Relaxed surfaces of MgAl2O4 (Pmma)

Miller indices refer to the conventional cell with roughly a = 5.7 Å, b = 2.9 Å, c = 8.0 Å. A slab's termination, or an adsorbate's site, needn't be the most stable one. Unless it was free, the lattice is the bulk crystal's, which may come from another functional.

A (001) slab (8 Al, 4 Mg and 16 O atoms), relaxed in r2SCAN with the first 10 atoms held:
28
Lattice="2.9176 0 0 0 5.6275 0 0 0 28.6906" pbc="T T F"
O 0 4.221 12.842
Mg 1.459 0 13.136
Mg 1.459 2.814 13.136
O 0 1.407 13.431
O 1.459 0.099 15.26
Al 0 1.407 15.313
O 1.459 2.714 15.26
Al 1.459 4.221 16.203
O 0 1.407 17.192
O 0 4.221 17.181
O 1.459 0.178 7.152
O 1.459 2.636 7.152
Al 0 1.407 7.374
Al 1.459 4.221 7.997
O 0 4.221 9.014
O 0 1.407 9.183
Al 1.459 1.407 10.13
Al 0 4.221 10.937
O 1.459 2.928 11.02
O 1.459 5.513 11.02
Al 1.459 1.407 18.168
O 1.459 2.925 19.1
Al 0 4.221 19.062
O 1.459 5.516 19.1
O 0 4.221 20.988
Mg 1.459 0.068 21.181
Mg 1.459 2.745 21.181
O 0 1.407 21.465

A (210) slab (24 Al, 12 Mg and 48 O atoms), relaxed in r2SCAN:
84
Lattice="8.0999 0 0 0 8.1066 0 0 0 26.472" pbc="T T F"
O 0.485 2.994 8.047
O 4.215 7.218 7.992
O 2.212 0.576 8.055
O 3.884 2.861 8.07
Mg 0.133 0.952 8.161
Mg 8.032 5.032 8.188
O 6.04 5.104 8.194
O 7.814 7.047 8.152
O 5.926 0.829 8.315
Al 4.049 0.973 8.309
Al 2.183 3.323 8.337
O 2.085 5.164 8.302
Al 5.969 6.956 8.378
Al 2.556 6.95 8.508
Al 5.032 3.953 9.039
O 4.117 1.076 10.113
O 4.046 5.011 10.133
Al 5.977 1.018 10.207
O 7.857 1.024 10.186
O 5.988 2.974 10.218
Mg 8.067 3.037 10.194
O 2.11 3.131 10.171
O 0.266 5.026 10.232
Mg 0.017 7.087 10.23
O 6.033 7.132 10.232
O 2.116 6.89 10.261
Al 2.151 5.029 10.369
Al 3.082 1.984 11.164
Al 5.012 6.05 11.191
O 5.989 1.153 12.137
Mg 0.026 1.073 12.227
O 4.022 3.067 12.212
Al 5.899 3.095 12.199
O 7.789 3.086 12.226
Mg 8.054 5.114 12.24
O 2.118 5.166 12.221
O 0.317 7.141 12.225
O 4.057 7.138 12.196
Al 2.2 7.158 12.205
O 2.143 0.977 12.277
O 5.94 5.017 12.303
Al 5.029 0.102 13.197
Al 3.071 4.098 13.275
O 0.311 1.114 14.246
Mg 8.074 3.127 14.245
O 5.957 3.224 14.195
O 7.783 5.165 14.247
Mg 0.046 7.193 14.232
O 2.159 7.289 14.169
Al 2.201 1.105 14.273
O 4.078 1.133 14.26
O 2.111 3.047 14.335
Al 5.9 5.148 14.267
O 4.043 5.169 14.276
O 5.982 7.141 14.251
Al 5.018 2.216 15.308
Al 3.088 6.256 15.281
Al 5.949 7.278 16.103
O 2.067 5.175 16.24
Mg 8.083 5.22 16.242
O 5.984 5.417 16.211
O 7.834 7.281 16.24
O 5.99 1.069 16.301
Mg 0.033 1.163 16.278
O 2.112 1.226 16.254
O 0.243 3.176 16.286
Al 2.123 3.182 16.265
O 4.054 7.296 16.339
O 3.983 3.124 16.359
Al 3.068 0.247 17.433
Al 5.544 5.356 17.964
Al 5.917 0.877 18.134
Al 2.131 5.351 18.094
Al 4.051 3.227 18.163
O 2.174 3.371 18.157
O 6.015 7.143 18.17
Mg 7.966 3.248 18.311
O 0.286 5.259 18.32
O 2.06 7.203 18.278
Mg 0.068 7.275 18.284
O 7.615 1.206 18.425
O 4.216 1.339 18.402
O 5.888 3.624 18.417
O 3.885 5.089 18.48

A (110) slab (32 Al, 16 Mg and 64 O atoms), relaxed in r2SCAN:
112
Lattice="8.0999 0 0 0 12.6777 0 0 0 24.772" pbc="T T F"
O 1.967 2.089 7.216
Mg 8.013 2.195 7.317
O 6.072 2.289 7.455
O 3.867 10.26 7.656
O 3.883 4.143 7.821
O 0.496 10.215 7.754
O 0.314 3.958 7.915
Al 2.827 0.863 8.027
Al 2.197 10.312 8.046
Al 2.131 3.767 8.1
Al 5.556 3.772 8.275
O 5.832 5.629 8.474
Mg 8.005 11.944 8.537
O 2.081 12.096 8.535
O 6.02 12.125 8.515
Mg 0.069 5.763 8.584
O 2.125 5.585 8.715
Al 3.942 5.735 8.752
Al 4.99 10.74 8.898
Al 5.962 1.21 9.064
O 7.88 1.249 9.079
O 4.03 1.392 9.13
O 4.121 7.494 9.073
O 7.704 7.529 9.123
Al 5.939 7.49 9.297
Mg 8.089 9.429 9.578
O 5.927 9.375 9.691
O 2.139 9.592 9.747
O 6.006 3.066 9.864
O 2.065 3.231 9.881
Mg 8.073 3.218 9.908
O 4.049 11.42 10.321
Al 3.086 8.214 10.359
O 0.336 11.424 10.416
O 0.258 5.112 10.545
O 3.939 5.184 10.481
Al 2.203 11.451 10.509
Al 3.106 1.963 10.551
Al 2.107 5.111 10.596
O 5.979 0.777 11.013
O 2.15 0.594 11.146
Mg 0.014 0.68 11.076
Mg 0.002 7.026 11.138
O 5.965 7.073 11.095
O 2.094 6.961 11.176
Al 5.045 12.071 11.607
Al 5.914 2.607 11.701
O 4.042 8.924 11.678
Al 5.908 8.928 11.679
O 7.783 8.922 11.654
O 4.042 2.648 11.835
O 7.801 2.595 11.775
Al 4.992 5.734 11.756
O 5.996 10.747 12.327
Mg 0.028 10.816 12.291
O 2.142 10.942 12.328
O 5.958 4.421 12.444
O 2.104 4.617 12.445
Mg 8.072 4.548 12.481
O 4.058 0.038 12.937
O 0.299 0.091 12.997
Al 3.108 9.629 13.016
Al 2.186 0.078 13.071
O 0.317 6.441 13.118
Al 2.192 6.436 13.093
O 4.058 6.44 13.094
Al 3.055 3.293 13.165
O 5.949 2.092 13.626
Mg 8.098 8.337 13.634
O 6.006 8.402 13.596
Mg 8.085 2.006 13.696
O 2.135 8.291 13.677
O 2.121 1.908 13.759
Al 4.994 0.722 14.221
Al 5.993 10.252 14.176
O 7.842 10.251 14.227
Al 5.897 3.913 14.263
O 4.16 10.18 14.291
O 7.764 3.939 14.356
Al 5.014 7.15 14.413
O 4.051 3.944 14.451
Mg 0.027 12.145 14.865
O 6.035 12.133 14.891
O 2.094 12.297 14.908
O 5.961 5.771 15.025
O 2.173 5.988 15.081
Mg 0.011 5.934 15.194
Al 2.161 7.873 15.475
O 4.07 1.294 15.642
O 0.396 7.834 15.65
O 0.22 1.436 15.693
Al 2.138 1.476 15.708
O 3.979 7.869 15.699
Al 3.11 4.623 15.874
Al 4.158 9.628 16.02
O 5.974 9.778 16.057
O 6.019 3.267 16.237
Mg 0.095 3.419 16.235
Mg 8.031 9.6 16.188
O 2.08 3.238 16.257
O 2.268 9.735 16.298
Al 2.543 11.592 16.497
Al 5.273 1.823 16.745
Al 5.903 5.051 16.726
Al 5.969 11.597 16.672
O 7.785 11.406 16.857
O 7.604 5.149 17.018
O 4.217 11.221 16.951
O 4.233 5.104 17.116
O 2.028 0.397 17.317
Mg 0.087 0.491 17.455
O 6.133 0.596 17.556

A (111) slab (40 Al, 20 Mg and 80 O atoms), relaxed in r2SCAN:
140
Lattice="8.6094 0 0 -1.9774 12.5225 0 0 0 26.6554" pbc="T T F"
Mg 0.611 2.19 7.292
O 4.91 0.994 7.653
O 6.213 5.386 7.746
O 4 6.931 7.668
O 4.933 11.305 7.718
O 2.421 2.424 7.837
O 2.255 9.029 7.767
O -0.547 10.164 7.843
O 0.318 3.953 7.892
Al 3.883 9.936 8.173
Al 6.392 0.394 8.313
O 8.118 1.043 8.324
Al 5.33 4.045 8.267
Mg -1.654 11.681 8.269
Mg -0.487 5.742 8.374
Al 5.546 7.009 8.457
Al 2.601 7.409 8.524
Al 1.058 10.325 8.532
Al 3.456 1.159 8.575
Al 2.018 4.09 8.608
O 7.259 7.426 8.892
O 3.793 4.418 8.998
O 1.566 5.951 8.958
O 5.058 8.916 9.045
O 0.501 12.242 9.031
O 2.735 10.94 9.087
O 6.162 2.883 9.164
Mg 7.137 9.311 9.436
Mg 8.039 3.24 9.643
O 6.181 0.367 10.187
O 3.836 1.874 10.199
O 2.833 8.08 10.211
O 0.525 9.787 10.247
O 1.486 3.548 10.286
O 5.136 6.566 10.26
O -1.716 11.326 10.277
O -0.671 5.089 10.351
Al 4.207 5.122 10.599
Al 3.246 11.45 10.641
Al 5.586 2.161 10.788
Al 4.586 8.382 10.808
Al 0.062 11.622 10.83
Mg 8.105 0.576 10.886
Mg 7.131 6.886 10.87
Al 1.05 5.368 10.958
Al 1.438 8.559 11.148
Al 2.43 2.288 11.154
O 7.389 2.417 11.373
O 6.355 8.682 11.364
O 1.471 0.844 11.518
O 5.124 3.926 11.525
O 2.802 5.59 11.519
O 4.13 10.185 11.498
O 1.808 11.911 11.519
O 0.522 7.095 11.562
Mg 6.156 10.567 12.048
Mg 7.128 4.357 12.118
O 5.15 1.58 12.637
O 4.138 7.828 12.645
O 2.835 3.038 12.694
O 0.511 4.741 12.713
O 1.837 9.322 12.686
O -0.482 11.016 12.671
O 6.912 6.251 12.816
O 5.908 12.497 12.793
Al 4.231 0.111 13.046
Al 3.252 6.342 13.057
Mg 7.126 1.805 13.328
Al 4.592 3.353 13.293
Mg 6.138 8.066 13.328
Al 3.6 9.593 13.263
Al 1.051 0.257 13.362
Al 0.066 6.54 13.393
Al 1.412 3.499 13.609
Al 0.414 9.79 13.598
O 5.363 9.881 13.839
O 6.367 3.635 13.862
O 3.155 11.392 13.942
O 2.809 0.572 13.962
O 0.494 2.03 14.018
O 4.147 5.117 13.985
O 1.829 6.81 13.97
O -0.472 8.305 14.01
Mg 5.147 11.776 14.538
Mg 6.119 5.565 14.608
O 4.172 2.766 15.137
O 1.858 4.222 15.137
O 3.144 9.037 15.093
O 0.864 10.542 15.137
O -1.458 12.207 15.13
O -0.464 5.947 15.158
O 6.864 1.193 15.282
O 5.92 7.451 15.291
Al 3.213 1.322 15.502
Al 2.228 7.574 15.508
Al 2.616 10.764 15.698
Mg 6.148 3.034 15.769
Al 3.604 4.51 15.825
Al -0.92 7.751 15.847
Mg 5.144 9.247 15.785
Al 0.057 1.449 15.868
Al 0.419 4.682 16.014
Al -0.542 11.011 16.056
O 4.337 11.044 16.305
O 4.158 0.062 16.369
O 5.382 4.807 16.379
O 3.141 6.346 16.408
O 0.833 8.052 16.444
O -1.47 9.567 16.395
O 1.808 1.736 16.456
O 8.071 3.243 16.469
Mg 6.213 0.37 17.013
Mg 5.138 6.822 17.219
O 8.09 0.727 17.491
O 3.165 3.891 17.625
O 0.93 5.193 17.568
O 7.217 7.217 17.61
O 2.1 10.181 17.698
O -0.127 11.715 17.657
O 5.016 8.707 17.764
Al 1.648 12.043 18.048
Al 2.187 2.451 18.08
Al 2.608 5.807 18.124
Al 1.065 8.724 18.131
Al 6.729 9.123 18.198
O 6.135 2.567 18.331
Al 7.861 3.216 18.342
Mg 4.153 10.39 18.281
Mg 5.32 4.452 18.387
Al -1.665 12.087 18.389
Al -0.218 6.197 18.482
O 3.223 1.186 18.818
O 4.212 5.969 18.813
O 3.348 12.18 18.764
O 7.343 4.827 18.938
O 1.41 7.104 18.889
O 6.062 10.747 18.91
O 0.733 2.616 19.002
O -0.334 9.202 18.987
Mg 5.033 1.42 19.364

A (101) slab (24 Al, 12 Mg and 48 O atoms), relaxed in r2SCAN:
84
Lattice="5.8351 0 0 0 9.8629 0 0 0 28.1847" pbc="T T F"
Mg 4.376 9.156 7.475
O 1.459 2.696 7.769
O 4.376 2.67 7.784
O 2.919 5.117 8.159
O 5.834 5.117 8.159
Al 2.92 3.322 8.409
Al 5.833 3.322 8.409
O 2.973 0.046 8.459
O 5.78 0.046 8.459
O 4.376 7.597 8.696
Al 1.459 5.834 8.875
Al 4.376 5.831 8.866
O 1.459 7.58 8.856
Mg 1.459 1.135 9.124
Mg 4.376 1.228 9.408
Al 0.054 8.581 9.694
Al 2.864 8.581 9.694
O 2.918 2.552 10.062
O 5.834 2.552 10.062
O 1.459 5.09 10.484
O 4.376 5.116 10.479
O 1.459 9.524 10.625
O 4.376 9.474 10.655
O 2.927 7.289 10.967
O 5.826 7.289 10.967
Mg 1.459 3.289 11.411
Mg 4.376 3.345 11.44
Al 1.459 6.501 11.49
Al 4.376 6.508 11.514
Al 1.459 9.673 12.401
Al 4.376 9.657 12.416
O 1.459 1.522 12.868
O 4.376 1.517 12.865
O 2.921 3.822 12.881
O 5.832 3.822 12.881
O 0.007 8.914 13.065
O 2.911 8.914 13.065
O 1.459 6.616 13.227
O 4.376 6.616 13.243
Al 2.921 2.234 13.909
Al 5.832 2.234 13.909
Mg 1.459 4.814 14.076
Mg 4.376 4.819 14.109
Al 0.003 7.399 14.276
Al 2.914 7.399 14.276
O 1.459 3.017 14.942
O 4.376 3.017 14.958
O 2.924 0.719 15.12
O 5.828 0.719 15.12
O 0.003 5.81 15.304
O 2.915 5.81 15.304
O 1.459 8.115 15.32
O 4.376 8.111 15.317
Al 1.459 9.838 15.769
Al 4.376 9.822 15.784
Al 1.459 3.124 16.671
Al 4.376 3.131 16.695
Mg 1.459 6.288 16.745
Mg 4.376 6.344 16.773
O 0.01 2.344 17.218
O 2.908 2.344 17.218
O 1.459 0.158 17.53
O 4.376 0.108 17.559
O 1.459 4.516 17.706
O 4.376 4.542 17.701
O 0.001 7.081 18.123
O 2.917 7.081 18.123
Al 2.971 1.052 18.49
Al 5.782 1.052 18.49
Mg 1.459 8.405 18.776
Mg 4.376 8.497 19.06
O 4.376 2.053 19.329
Al 1.459 3.802 19.319
Al 4.376 3.799 19.31
O 1.459 2.036 19.489
O 0.055 9.586 19.725
O 2.862 9.586 19.725
Al 0.002 6.311 19.776
Al 2.915 6.311 19.776
O 0.001 4.515 20.026
O 2.916 4.515 20.026
O 4.376 6.937 20.416
O 1.459 6.962 20.401
Mg 1.459 0.477 20.71
